Relaxed surfaces of RbGaZnSb2O8 (P42/m)

Miller indices refer to the conventional cell with roughly a = 10.2 Å, c = 6.2 Å. A slab's termination, or an adsorbate's site, needn't be the most stable one. Unless it was free, the lattice is the bulk crystal's, which may come from another functional.

A (122) slab (16 Ga, 128 O, 16 Rb, 32 Sb and 16 Zn atoms), relaxed in r2SCAN with the first 80 atoms held:
208
Lattice="11.9915 0 0 -3.2219 21.1872 0 0 0 25.8822" pbc="T T F"
Sb 9.237 1.272 11.167
Ga 2.527 6.605 11.211
Sb 7.63 11.864 11.161
Zn 0.976 17.224 11.242
O 5.747 20.532 11.389
Zn 0.843 1.335 11.522
O 7.268 9.976 11.534
Ga -0.753 11.864 11.548
O 0.562 15.113 11.529
O 2.204 4.487 11.557
Sb 6.067 6.469 11.589
Sb 4.459 17.061 11.584
Rb 4.742 3.001 11.655
Rb 9.933 8.297 11.655
Sb 1.807 10.125 11.72
Rb 3.131 13.594 11.655
Rb 8.322 18.891 11.655
Sb 0.192 20.72 11.726
O 7.312 1.482 11.78
Ga 8.627 4.731 11.761
O 0.606 6.619 11.776
O 5.67 12.108 11.752
Zn 7.03 15.259 11.787
O -1.096 17.25 11.92
Sb 0.244 4.73 12.148
Ga 5.346 9.99 12.099
Sb -1.364 15.323 12.142
Zn 3.676 20.558 12.068
O -1.412 13.424 12.508
O 0.113 2.866 12.646
O 7.757 6.343 12.57
O 3.498 10.258 12.648
O 3.745 18.626 12.612
O 2.653 1.142 12.705
O 10.316 5.132 12.715
O 5.474 8.097 12.669
O 1.075 11.776 12.715
O 6.055 16.974 12.715
O 8.746 15.598 12.774
O 1.801 20.887 12.787
O 2.851 6.968 13.096
O 7.897 12.257 13.108
O 9.549 1.536 13.167
O 7.761 3.802 13.236
O 5.221 5.526 13.177
O -1.404 10.881 13.167
O 3.577 16.08 13.167
O 1.153 17.597 13.234
O -0.822 19.759 13.213
O 0.117 0.325 13.312
O 0.907 9.229 13.27
O 6.063 14.431 13.375
Sb 7.63 1.937 13.734
Sb 6.015 12.532 13.74
Zn 0.976 7.297 13.814
Ga -0.695 17.865 13.784
O 5.747 10.605 13.962
O 7.268 0.049 14.106
Ga 11.238 1.937 14.121
O 0.562 5.186 14.102
Zn 9.613 12.596 14.095
O -1.018 15.747 14.13
Rb 3.131 3.667 14.227
Sb 4.459 7.135 14.156
Rb 8.322 8.964 14.227
Rb 1.52 14.261 14.227
Sb 2.845 17.73 14.162
Rb 6.711 19.558 14.227
Sb 1.807 0.199 14.293
O 5.67 2.181 14.325
Sb 0.192 10.794 14.299
Ga 5.405 15.991 14.334
O -2.616 17.879 14.348
Zn 7.03 5.332 14.36
O 4.09 12.742 14.353
O -1.096 7.323 14.493
Zn 3.676 10.631 14.641
Ga 5.346 0.063 14.671
Sb 10.628 5.396 14.715
Sb 9.014 15.991 14.721
Rb 3.779 12.823 7.683
O 10.915 2.315 7.944
Rb 6.14 2.702 7.914
O 2.044 10.065 7.943
O 4.099 16.333 7.914
O 8.577 4.318 8.041
O 6.072 5.583 7.986
O -1.001 10.856 7.988
O 9.094 13.103 7.986
O 0.245 20.627 8.025
O 3.949 7.92 8.127
O 2.148 18.437 8.102
O -2.613 21.121 8.127
O 6.073 14.282 8.168
Rb -0.055 7.814 8.474
O 8.584 9.453 8.514
O 6.893 19.941 8.539
Sb 10.853 0.572 8.627
Sb 9.253 11.247 8.599
Rb -1.907 18.062 8.562
O 3.635 4.014 8.727
Zn 4.278 6.053 8.67
Ga 2.381 16.644 8.729
O 1.984 14.634 8.778
Zn 0.684 11.1 8.936
Ga 7.804 14.078 8.866
Sb 5.697 16.053 8.88
Ga 2.174 0.414 8.996
Zn 10.131 3.726 9.088
Sb 7.63 5.618 9.061
O 7.617 16.13 9.085
Sb 1.693 19.955 9.147
Sb 3.362 9.36 9.165
O 0.446 16.602 9.154
O 8.859 0.874 9.255
O 7.297 11.621 9.25
O 2.028 6.033 9.37
Sb 1.955 4.093 9.605
Zn 6.946 9.287 9.554
Sb 0.244 14.703 9.642
Ga 5.359 19.925 9.614
O 1.818 2.122 9.775
O 3.505 20.259 9.805
O 6.932 7.344 10.017
O 0.12 12.784 9.951
O 5.397 17.95 10
O -0.003 4.241 10.131
O 5.054 9.68 10.109
O 4.366 0.442 10.227
O 9.236 5.787 10.178
O 2.668 11.055 10.215
O -1.65 15.049 10.152
O 11.118 0.857 10.583
O 9.542 11.495 10.608
O 2.82 16.867 10.571
O -1.442 20.746 10.647
O 6.779 4.762 10.68
O 4.358 6.327 10.689
O 2.327 8.487 10.656
O 7.762 13.789 10.716
O 5.196 15.422 10.67
O 0.818 19.116 10.69
O 0.088 10.253 10.761
O 9.373 3.177 10.851
O 10.492 3.491 15.031
O 4.564 17.602 15.121
O 3.515 0.341 15.193
O 1.094 1.906 15.202
O 6.093 7.109 15.235
O 3.833 8.739 15.192
O -0.544 12.433 15.213
O 8.881 14.066 15.166
O 2.325 19.368 15.227
O 8.747 5.811 15.299
O 1.831 10.988 15.312
O 7.102 16.36 15.274
O 10.629 0.88 15.704
O 3.508 6.226 15.655
O 6.302 12.806 15.73
O 1.984 16.8 15.667
O 7.876 2.427 15.751
O -0.402 18.175 15.773
O -0.745 9.905 15.882
O 4.531 15.071 15.931
O -2.28 20.511 15.865
O 6.056 4.546 16.107
O 1.147 7.596 16.077
Sb 4.408 13.152 16.24
Sb 5.918 2.575 16.277
Ga -0.707 7.93 16.268
Zn -2.295 18.568 16.328
O 5.846 0.635 16.512
O 11.006 5.793 16.627
O 9.346 16.234 16.632
Sb 2.959 7.9 16.735
O 4.206 11.253 16.728
Sb 1.29 18.495 16.717
Sb 0.244 1.05 16.821
Zn 9.734 2.942 16.795
O 9.026 11.725 16.797
Ga 5.7 6.253 16.886
Zn 3.968 16.755 16.946
Sb -1.046 11.802 17.002
Ga 8.839 13.777 17.016
O 2.668 13.221 17.104
Zn 3.595 0.615 17.212
O 4.238 2.654 17.155
Ga 2.27 11.211 17.153
Sb 9.012 6.096 17.255
O 9.75 7.914 17.343
Rb 6.558 9.793 17.32
Sb 7.39 16.608 17.283
O 8.059 18.402 17.368
Rb 4.706 20.041 17.408
O -1.421 13.573 17.714
O 11.288 2.35 17.842
O 7.264 6.734 17.755
O 2.504 9.418 17.78
O 0.703 19.935 17.755
O 1.801 1.085 17.896
O 8.95 4.353 17.939
O 4.407 7.228 17.857
O 7.549 14.752 17.896
O 5.653 16.999 17.894
O 2.608 17.79 17.939
Rb 1.733 3.966 17.969
O 0.553 11.522 17.968
Rb 0.873 15.032 18.199

A (100) slab (4 Ga, 32 O, 4 Rb, 8 Sb and 4 Zn atoms), relaxed in r2SCAN with the first 22 atoms held:
52
Lattice="6.2157 0 0 0 10.2548 0 0 0 26.1548" pbc="T T F"
O 3.108 4.679 11.28
O 0 4.631 11.418
Ga 3.108 6.654 11.429
Sb 1.557 3.374 11.527
Sb 4.658 3.374 11.527
Zn 0 6.638 11.499
O 0 2.027 11.614
O 3.108 2.063 11.576
O 1.637 6.776 12.699
O 4.578 6.776 12.699
Rb 1.554 0 13.077
Rb 4.662 0 13.077
O 1.637 3.479 13.456
O 4.578 3.479 13.456
O 0 8.228 14.541
Sb 1.557 6.88 14.628
Sb 4.658 6.88 14.628
O 3.108 8.192 14.579
Zn 0 3.617 14.656
Ga 3.108 3.601 14.725
O 0 5.624 14.736
O 3.108 5.576 14.874
Rb 3.108 5.21 8.28
O 0 8.376 8.365
O 3.108 8.496 8.356
O 1.467 0.384 9.372
O 4.748 0.384 9.372
Zn 3.108 1.465 9.581
O 1.477 2.921 9.608
O 4.739 2.921 9.608
Sb 1.541 8.652 9.578
Sb 4.675 8.652 9.578
Ga 0 1.564 9.657
O 1.648 6.766 10.137
O 4.568 6.766 10.137
O 0 8.834 10.952
O 3.108 8.879 10.953
O 0 1.385 15.209
O 3.108 1.397 15.182
O 1.625 3.481 16.012
O 4.591 3.481 16.012
O 1.448 7.331 16.546
O 4.768 7.331 16.546
Ga 0 8.715 16.477
Sb 1.549 1.594 16.569
Sb 4.666 1.594 16.569
Zn 3.108 8.74 16.609
O 1.475 9.865 16.785
O 4.741 9.865 16.785
O 3.108 1.702 17.789
O 0 1.919 17.78
Rb 0 4.982 17.813

A (111) slab (12 Ga, 96 O, 12 Rb, 24 Sb and 12 Zn atoms), relaxed in r2SCAN with the first 77 atoms held:
156
Lattice="11.9915 0 0 3.2219 11.5505 0 0 0 31.3754" pbc="T T F"
Sb 3.414 0.973 12.244
O 11.119 2.858 12.336
O 3.828 8.658 12.296
Zn 6.898 0.624 12.39
O 8.443 6.908 12.609
O 1.81 4.127 12.669
O 10.979 7.922 12.704
O 5.622 10.814 12.708
Sb 9.237 2.64 12.99
O 5.023 0.389 13.145
O 3.784 6.037 13.07
Zn 0.843 2.45 13.297
Rb 13.154 9.987 13.328
Zn 10.252 5.974 13.36
O 6.073 8.036 13.512
O 7.312 2.387 13.586
Sb 1.858 5.784 13.666
O 8.695 9.16 13.949
O 12.108 0.502 13.953
O 2.653 1.516 14.047
O 9.285 4.297 13.987
O 11.968 5.566 14.32
Zn 4.198 7.8 14.266
Sb 7.681 7.451 14.412
O 10.49 11.317 14.36
Rb 4.742 3.6 14.508
Sb 5.029 11.303 14.598
O 9.549 1.501 14.654
O 2.126 7.366 14.789
Ga 8.568 10.95 14.789
O 6.799 5.662 14.934
O 12.104 2.838 15.156
O 9.277 6.63 15.196
O 4.129 9.601 15.153
Sb 7.63 1.42 15.344
O 2.204 4.771 15.428
O 6.72 10.782 15.377
Ga 11.238 1.162 15.632
Ga 8.627 4.816 15.743
Rb 11.543 8.764 15.688
O 5.67 1.206 15.947
Sb 12.235 4.558 16.031
O 4.375 6.747 15.998
O 7.761 3.14 16.22
O 6.967 7.927 16.223
O 13.81 10.899 16.18
O 1.075 0.316 16.441
Ga 2.527 6.579 16.586
O 8.969 10.163 16.587
O 10.316 4.477 16.721
Sb 6.067 6.225 16.777
Rb 3.131 2.377 16.867
O 12.597 6.211 17.016
Sb 3.414 10.078 16.963
O 7.897 0.411 17.055
Zn 6.898 9.728 17.109
O 5.221 4.462 17.328
O 10.58 1.681 17.388
O 7.757 5.475 17.423
O 2.4 8.368 17.427
Sb 6.015 0.194 17.709
O 12.553 3.591 17.789
O 5.023 9.493 17.864
Zn 9.613 0.004 18.016
Rb 9.933 7.541 18.047
Zn 7.03 3.528 18.079
O 2.851 5.589 18.231
O 7.312 11.491 18.306
Sb 10.628 3.337 18.385
O 6.063 1.851 18.706
O 5.474 6.714 18.668
O 12.108 9.607 18.672
O 14.644 10.62 18.767
O 8.746 3.12 19.039
Zn 12.967 5.354 18.985
Sb 4.459 5.005 19.131
O 7.268 8.871 19.079
O 5.016 6.389 7.993
Rb 7.792 5.788 8.103
O 6.872 8.445 8.269
O 9.331 10.336 8.689
Zn 4.294 4.876 8.873
Sb 5.191 7.998 9.038
O 3.381 3.04 9.279
O 5.929 3.778 9.258
O 12.026 11.367 9.34
O 10.062 2.462 9.396
Zn 7.545 9.929 9.434
O 3.256 7.989 9.563
Sb 10.837 9.897 9.717
O 12.554 3.779 9.874
Sb 5.045 2.273 10.03
O 12.352 8.704 10.002
O 5.39 9.715 10.039
Ga 8.647 1.473 10.129
Rb 15.111 11.346 10.161
O 9.895 8.068 10.279
O 4.186 0.503 10.399
O 3.162 5.3 10.439
O 6.803 1.543 10.543
Sb 10.825 3.771 10.628
Ga 2.208 3.623 10.768
O 5.428 7.11 10.816
Ga 11.736 7.309 11.072
O 10.909 5.617 11.238
O 8.913 3.705 11.343
Sb 3.414 7.031 11.286
O 7.575 9.278 11.339
O 1.84 1.819 11.48
O 10.268 10.323 11.583
O 4.437 2.708 11.845
O 9.029 1.006 11.941
Ga 5.726 9.035 11.854
Rb 6.536 4.924 11.972
O 13.471 6.941 11.994
Sb 9.241 8.651 12.046
Rb 1.333 1.056 19.284
Sb 13.853 8.868 19.303
O 10.82 4.98 19.449
O 9.603 10.617 19.431
Ga 5.363 8.474 19.484
O 3.457 3.251 19.566
O 12.839 7.197 19.803
O 5.997 4.156 19.965
O 10.932 2.326 20.109
O 3.529 8.255 20.061
Sb 7.646 10.516 20.068
O 8.964 0.364 20.282
Ga 11.339 10.216 20.295
Ga 5.587 2.308 20.536
O 5.631 10.388 20.571
Sb 8.983 2.246 20.758
O 4.634 0.693 20.943
O 13.041 4.466 20.867
Rb 8.472 6.882 20.943
O 3.703 5.45 21.039
O 13.201 9.44 21.099
Ga 11.172 4.485 21.239
Sb 2.773 3.679 21.345
O 5.795 7.745 21.33
O 10.738 8.789 21.351
O 7.229 2.265 21.507
Sb 12.269 7.612 21.654
O 7.843 9.565 21.799
Zn 3.525 7.518 21.908
O 1.883 2.138 22.027
O 9.685 3.591 21.994
O 11.065 6.154 22.049
O 4.424 2.935 22.165
Sb 5.899 9.471 22.328
Zn 3.462 1.045 22.494
Rb 15.001 11.447 22.508
Rb 6.322 4.77 22.746
O 13.747 7.179 22.721
O 4.235 8.945 23.093
O 6.019 11.07 23.384
